Relaxed structures from a DFT study of CH3NCH adsorbed on Mo(111)

They can include metastable forms and reference structures, such as a clean host or a free molecule. Learned potentials proposed many of the starting structures, and made any amorphous part.

A slab (C2H4Mo84N), relaxed in rev-vdW-DF2 with the first 42 atoms held:
91
Lattice="11.7814 0 0 -5.8907 10.203 0 0 0 27.5" pbc="T T F"
Mo 9.257 0.486 6
Mo 1.683 1.943 6
Mo 5.891 3.401 6
Mo -1.683 4.859 6
Mo 2.525 6.316 6
Mo 6.732 7.774 6
Mo -0.841 9.231 6
Mo 6.732 0.972 6.909
Mo -0.841 2.429 6.909
Mo 3.366 3.887 6.909
Mo 7.574 5.344 6.909
Mo 0 6.802 6.909
Mo 4.208 8.26 6.909
Mo -3.366 9.717 6.909
Mo 0 0 7.818
Mo 4.208 1.458 7.818
Mo 8.415 2.915 7.818
Mo 0.842 4.373 7.818
Mo 5.049 5.83 7.818
Mo -2.525 7.288 7.818
Mo 1.683 8.745 7.818
Mo 9.257 0.486 8.727
Mo 1.683 1.943 8.727
Mo 5.891 3.401 8.727
Mo -1.683 4.859 8.727
Mo 2.525 6.316 8.727
Mo 6.732 7.774 8.727
Mo -0.841 9.231 8.727
Mo 6.732 0.972 9.636
Mo -0.841 2.429 9.636
Mo 3.366 3.887 9.636
Mo 7.574 5.344 9.636
Mo 0 6.802 9.636
Mo 4.208 8.26 9.636
Mo -3.366 9.717 9.636
Mo 0 0 10.545
Mo 4.208 1.458 10.545
Mo 8.415 2.915 10.545
Mo 0.842 4.373 10.545
Mo 5.049 5.83 10.545
Mo -2.525 7.288 10.545
Mo 1.683 8.745 10.545
Mo 9.255 0.484 11.465
Mo 1.681 1.944 11.469
Mo 5.89 3.402 11.463
Mo -1.685 4.86 11.465
Mo 2.524 6.314 11.47
Mo 6.734 7.774 11.464
Mo -0.842 9.234 11.464
Mo 6.726 0.966 12.39
Mo -0.844 2.425 12.399
Mo 3.357 3.882 12.362
Mo 7.565 5.344 12.392
Mo -0.002 6.794 12.392
Mo 4.21 8.249 12.406
Mo -3.359 9.719 12.404
Mo 4.194 1.476 13.298
Mo 8.411 2.912 13.292
Mo 0.853 4.364 13.302
Mo 5.033 5.814 13.297
Mo -2.528 7.288 13.29
Mo 1.684 8.75 13.295
Mo 5.887 10.193 13.298
Mo 5.881 3.395 14.219
Mo 9.254 0.481 14.278
Mo 1.678 1.927 14.262
Mo -1.689 4.859 14.286
Mo 2.53 6.32 14.25
Mo 6.726 7.775 14.267
Mo -0.85 9.229 14.273
Mo 6.699 0.98 15.02
Mo -0.843 2.417 15.027
Mo 7.542 5.341 15.018
Mo 0.006 6.806 15.015
Mo 4.207 8.238 15.035
Mo -3.349 9.728 15.033
Mo 3.342 3.883 15.084
Mo 8.408 2.917 15.735
Mo -2.537 7.288 15.738
Mo 1.664 8.743 15.742
Mo 5.874 10.186 15.744
Mo 4.272 1.479 15.833
Mo 0.748 4.396 15.757
Mo 5.076 5.753 15.837
N 3.86 3.063 17.204
C 4.092 4.41 17.179
H 3.572 4.951 18.001
H 2.737 1.491 18.091
H 1.983 3.098 18.233
C 2.951 2.562 18.254
H 3.424 2.688 19.241

A slab (C2H4Mo84N), relaxed in rev-vdW-DF2 with the first 42 atoms held:
91
Lattice="11.7814 0 0 -5.8907 10.203 0 0 0 27.5" pbc="T T F"
Mo 9.257 0.486 6
Mo 1.683 1.943 6
Mo 5.891 3.401 6
Mo -1.683 4.859 6
Mo 2.525 6.316 6
Mo 6.732 7.774 6
Mo -0.841 9.231 6
Mo 6.732 0.972 6.909
Mo -0.841 2.429 6.909
Mo 3.366 3.887 6.909
Mo 7.574 5.344 6.909
Mo 0 6.802 6.909
Mo 4.208 8.26 6.909
Mo -3.366 9.717 6.909
Mo 0 0 7.818
Mo 4.208 1.458 7.818
Mo 8.415 2.915 7.818
Mo 0.842 4.373 7.818
Mo 5.049 5.83 7.818
Mo -2.525 7.288 7.818
Mo 1.683 8.745 7.818
Mo 9.257 0.486 8.727
Mo 1.683 1.943 8.727
Mo 5.891 3.401 8.727
Mo -1.683 4.859 8.727
Mo 2.525 6.316 8.727
Mo 6.732 7.774 8.727
Mo -0.841 9.231 8.727
Mo 6.732 0.972 9.636
Mo -0.841 2.429 9.636
Mo 3.366 3.887 9.636
Mo 7.574 5.344 9.636
Mo 0 6.802 9.636
Mo 4.208 8.26 9.636
Mo -3.366 9.717 9.636
Mo 0 0 10.545
Mo 4.208 1.458 10.545
Mo 8.415 2.915 10.545
Mo 0.842 4.373 10.545
Mo 5.049 5.83 10.545
Mo -2.525 7.288 10.545
Mo 1.683 8.745 10.545
Mo 6.73 7.775 11.421
Mo 9.257 0.483 11.464
Mo 1.687 1.947 11.466
Mo 5.892 3.409 11.469
Mo -1.686 4.862 11.474
Mo 2.525 6.314 11.467
Mo -0.843 9.229 11.464
Mo 6.73 0.966 12.396
Mo -0.845 2.433 12.4
Mo 3.369 3.882 12.412
Mo 7.575 5.343 12.398
Mo -0.001 6.798 12.409
Mo 4.206 8.25 12.39
Mo -3.367 9.71 12.393
Mo -0.004 0.009 13.275
Mo 4.196 1.458 13.301
Mo 8.414 2.914 13.296
Mo 0.845 4.373 13.306
Mo 5.061 5.839 13.305
Mo -2.546 7.28 13.304
Mo 1.677 8.732 13.299
Mo 6.716 7.81 14.214
Mo 9.257 0.481 14.282
Mo 1.667 1.94 14.287
Mo 5.872 3.404 14.284
Mo -1.677 4.875 14.296
Mo 2.523 6.3 14.29
Mo -0.842 9.221 14.284
Mo 6.725 0.963 15.017
Mo -0.841 2.421 15.029
Mo 3.375 3.899 15.049
Mo -0.022 6.8 15.047
Mo 4.139 8.257 15.038
Mo -3.326 9.749 15.042
Mo 7.603 5.236 15.092
Mo 5.887 10.157 15.729
Mo 4.223 1.464 15.762
Mo 8.428 2.847 15.766
Mo 0.847 4.363 15.754
Mo 5.14 5.916 15.764
Mo -2.657 7.3 15.763
Mo 1.643 8.733 15.764
C 6.73 7.835 16.34
N 7.15 6.572 16.844
H 6.477 8.55 17.186
C 7.225 6.371 18.304
H 7.565 5.348 18.507
H 6.234 6.52 18.77
H -3.847 7.084 18.759

A slab (C2H4Mo84N), relaxed in rev-vdW-DF2 with the first 42 atoms held:
91
Lattice="11.7814 0 0 -5.8907 10.203 0 0 0 27.5" pbc="T T F"
Mo 9.257 0.486 6
Mo 1.683 1.943 6
Mo 5.891 3.401 6
Mo -1.683 4.859 6
Mo 2.525 6.316 6
Mo 6.732 7.774 6
Mo -0.841 9.231 6
Mo 6.732 0.972 6.909
Mo -0.841 2.429 6.909
Mo 3.366 3.887 6.909
Mo 7.574 5.344 6.909
Mo 0 6.802 6.909
Mo 4.208 8.26 6.909
Mo -3.366 9.717 6.909
Mo 0 0 7.818
Mo 4.208 1.458 7.818
Mo 8.415 2.915 7.818
Mo 0.842 4.373 7.818
Mo 5.049 5.83 7.818
Mo -2.525 7.288 7.818
Mo 1.683 8.745 7.818
Mo 9.257 0.486 8.727
Mo 1.683 1.943 8.727
Mo 5.891 3.401 8.727
Mo -1.683 4.859 8.727
Mo 2.525 6.316 8.727
Mo 6.732 7.774 8.727
Mo -0.841 9.231 8.727
Mo 6.732 0.972 9.636
Mo -0.841 2.429 9.636
Mo 3.366 3.887 9.636
Mo 7.574 5.344 9.636
Mo 0 6.802 9.636
Mo 4.208 8.26 9.636
Mo -3.366 9.717 9.636
Mo 0 0 10.545
Mo 4.208 1.458 10.545
Mo 8.415 2.915 10.545
Mo 0.842 4.373 10.545
Mo 5.049 5.83 10.545
Mo -2.525 7.288 10.545
Mo 1.683 8.745 10.545
Mo -1.683 4.859 11.422
Mo 9.26 0.488 11.464
Mo 1.686 1.946 11.469
Mo 5.884 3.402 11.468
Mo 2.519 6.315 11.468
Mo 6.737 7.775 11.467
Mo -0.842 9.227 11.471
Mo 6.726 0.965 12.401
Mo -0.838 2.431 12.392
Mo 3.365 3.888 12.411
Mo 7.575 5.341 12.39
Mo -0.001 6.8 12.397
Mo 4.209 8.254 12.397
Mo -3.366 9.714 12.409
Mo 0.005 0.005 13.299
Mo 4.199 1.462 13.306
Mo 8.405 2.91 13.274
Mo 0.821 4.38 13.304
Mo 5.049 5.823 13.302
Mo -2.512 7.275 13.303
Mo 1.677 8.749 13.294
Mo -1.71 4.826 14.214
Mo 9.251 0.494 14.28
Mo 1.693 1.96 14.292
Mo 5.89 3.393 14.291
Mo 2.523 6.306 14.284
Mo 6.734 7.783 14.287
Mo -0.865 9.23 14.293
Mo 6.733 0.981 15.032
Mo -0.816 2.375 15.038
Mo 7.518 5.366 15.041
Mo 4.21 8.257 15.017
Mo -3.369 9.704 15.045
Mo 3.34 3.891 15.051
Mo 0.068 6.885 15.092
Mo 8.435 2.944 15.733
Mo 4.204 1.466 15.753
Mo 0.709 4.416 15.761
Mo 5.022 5.842 15.763
Mo -2.483 7.172 15.761
Mo 1.728 8.798 15.764
Mo -5.875 10.183 15.76
C -1.775 4.852 16.343
N -0.87 5.831 16.844
H -2.259 4.271 17.191
C -0.734 5.998 18.304
H -0.004 6.792 18.506
H -0.386 5.06 18.771
H -1.703 6.275 18.756

A slab (C2H4Mo84N), relaxed in rev-vdW-DF2 with the first 42 atoms held:
91
Lattice="11.7814 0 0 -5.8907 10.203 0 0 0 27.5" pbc="T T F"
Mo 9.257 0.486 6
Mo 1.683 1.943 6
Mo 5.891 3.401 6
Mo -1.683 4.859 6
Mo 2.525 6.316 6
Mo 6.732 7.774 6
Mo -0.841 9.231 6
Mo 6.732 0.972 6.909
Mo -0.841 2.429 6.909
Mo 3.366 3.887 6.909
Mo 7.574 5.344 6.909
Mo 0 6.802 6.909
Mo 4.208 8.26 6.909
Mo -3.366 9.717 6.909
Mo 0 0 7.818
Mo 4.208 1.458 7.818
Mo 8.415 2.915 7.818
Mo 0.842 4.373 7.818
Mo 5.049 5.83 7.818
Mo -2.525 7.288 7.818
Mo 1.683 8.745 7.818
Mo 9.257 0.486 8.727
Mo 1.683 1.943 8.727
Mo 5.891 3.401 8.727
Mo -1.683 4.859 8.727
Mo 2.525 6.316 8.727
Mo 6.732 7.774 8.727
Mo -0.841 9.231 8.727
Mo 6.732 0.972 9.636
Mo -0.841 2.429 9.636
Mo 3.366 3.887 9.636
Mo 7.574 5.344 9.636
Mo 0 6.802 9.636
Mo 4.208 8.26 9.636
Mo -3.366 9.717 9.636
Mo 0 0 10.545
Mo 4.208 1.458 10.545
Mo 8.415 2.915 10.545
Mo 0.842 4.373 10.545
Mo 5.049 5.83 10.545
Mo -2.525 7.288 10.545
Mo 1.683 8.745 10.545
Mo 9.252 0.489 11.46
Mo 1.689 1.947 11.468
Mo 5.887 3.406 11.477
Mo -1.684 4.855 11.456
Mo 2.533 6.312 11.468
Mo 6.732 7.77 11.463
Mo -0.842 9.237 11.458
Mo 6.72 0.978 12.407
Mo -0.841 2.424 12.388
Mo 3.374 3.896 12.414
Mo 7.562 5.329 12.401
Mo 0.005 6.794 12.388
Mo 4.204 8.258 12.39
Mo -3.36 9.713 12.388
Mo 4.198 1.483 13.3
Mo 8.408 2.91 13.296
Mo 0.839 4.375 13.294
Mo 5.045 5.816 13.303
Mo -2.53 7.282 13.277
Mo 1.682 8.743 13.279
Mo 5.888 10.193 13.284
Mo 9.251 0.495 14.27
Mo 1.676 1.916 14.26
Mo -1.685 4.857 14.258
Mo 2.542 6.335 14.299
Mo 6.724 7.763 14.264
Mo -0.843 9.201 14.261
Mo 5.874 3.383 14.443
Mo 6.736 0.917 15.03
Mo -0.844 2.414 15.006
Mo 7.64 5.365 15.026
Mo -0.002 6.79 15.013
Mo 4.205 8.293 15.021
Mo -3.353 9.705 15.008
Mo 3.199 3.91 15.122
Mo 8.441 2.908 15.743
Mo 1.659 8.739 15.743
Mo 5.87 10.191 15.741
Mo 4.21 1.36 15.775
Mo 0.754 4.389 15.769
Mo 5.131 5.958 15.785
Mo -2.53 7.291 15.75
C 5.051 3.843 16.435
N 4.055 3.056 17
H 5.574 4.51 17.22
C 3.586 3.316 18.361
H 2.651 2.766 18.533
H 3.405 4.393 18.516
H 4.343 2.971 19.088

A slab (C2H4Mo84N), relaxed in rev-vdW-DF2 with the first 42 atoms held:
91
Lattice="11.7814 0 0 -5.8907 10.203 0 0 0 27.5" pbc="T T F"
Mo 9.257 0.486 6
Mo 1.683 1.943 6
Mo 5.891 3.401 6
Mo -1.683 4.859 6
Mo 2.525 6.316 6
Mo 6.732 7.774 6
Mo -0.841 9.231 6
Mo 6.732 0.972 6.909
Mo -0.841 2.429 6.909
Mo 3.366 3.887 6.909
Mo 7.574 5.344 6.909
Mo 0 6.802 6.909
Mo 4.208 8.26 6.909
Mo -3.366 9.717 6.909
Mo 0 0 7.818
Mo 4.208 1.458 7.818
Mo 8.415 2.915 7.818
Mo 0.842 4.373 7.818
Mo 5.049 5.83 7.818
Mo -2.525 7.288 7.818
Mo 1.683 8.745 7.818
Mo 9.257 0.486 8.727
Mo 1.683 1.943 8.727
Mo 5.891 3.401 8.727
Mo -1.683 4.859 8.727
Mo 2.525 6.316 8.727
Mo 6.732 7.774 8.727
Mo -0.841 9.231 8.727
Mo 6.732 0.972 9.636
Mo -0.841 2.429 9.636
Mo 3.366 3.887 9.636
Mo 7.574 5.344 9.636
Mo 0 6.802 9.636
Mo 4.208 8.26 9.636
Mo -3.366 9.717 9.636
Mo 0 0 10.545
Mo 4.208 1.458 10.545
Mo 8.415 2.915 10.545
Mo 0.842 4.373 10.545
Mo 5.049 5.83 10.545
Mo -2.525 7.288 10.545
Mo 1.683 8.745 10.545
Mo 9.258 0.486 11.466
Mo 1.683 1.943 11.464
Mo 5.893 3.404 11.466
Mo -1.683 4.86 11.467
Mo 2.527 6.315 11.464
Mo 6.732 7.775 11.47
Mo -0.848 9.231 11.466
Mo 0.008 6.79 12.35
Mo 6.736 0.966 12.386
Mo -0.844 2.424 12.395
Mo 3.364 3.889 12.4
Mo 7.574 5.347 12.406
Mo 4.2 8.259 12.408
Mo -3.371 9.708 12.394
Mo 4.203 1.463 13.292
Mo 8.399 2.913 13.291
Mo 0.837 4.379 13.29
Mo 5.051 5.84 13.298
Mo -2.511 7.283 13.306
Mo 1.66 8.721 13.269
Mo 5.889 10.198 13.294
Mo -0.839 9.241 14.214
Mo 9.238 0.459 14.283
Mo 1.675 1.949 14.281
Mo 5.878 3.41 14.284
Mo -1.71 4.859 14.262
Mo 2.517 6.346 14.284
Mo 6.746 7.767 14.297
Mo 6.73 0.956 15.016
Mo -0.859 2.432 15.009
Mo 3.353 3.905 15.021
Mo 7.573 5.354 15.042
Mo 4.186 8.28 15.043
Mo -3.368 9.721 15.026
Mo -0.005 6.751 15.051
Mo 11.773 0.002 15.744
Mo 4.181 1.475 15.735
Mo 8.403 2.905 15.739
Mo 5.052 5.83 15.746
Mo 0.835 4.321 15.753
Mo -2.522 7.327 15.812
Mo 1.655 8.834 15.861
C -0.415 7.805 16.849
H -1.447 8.13 17.306
N 0.578 8.313 17.579
H -0.547 9.678 18.743
C 0.343 9.025 18.827
H 1.216 9.643 19.074
H 0.179 8.307 19.647
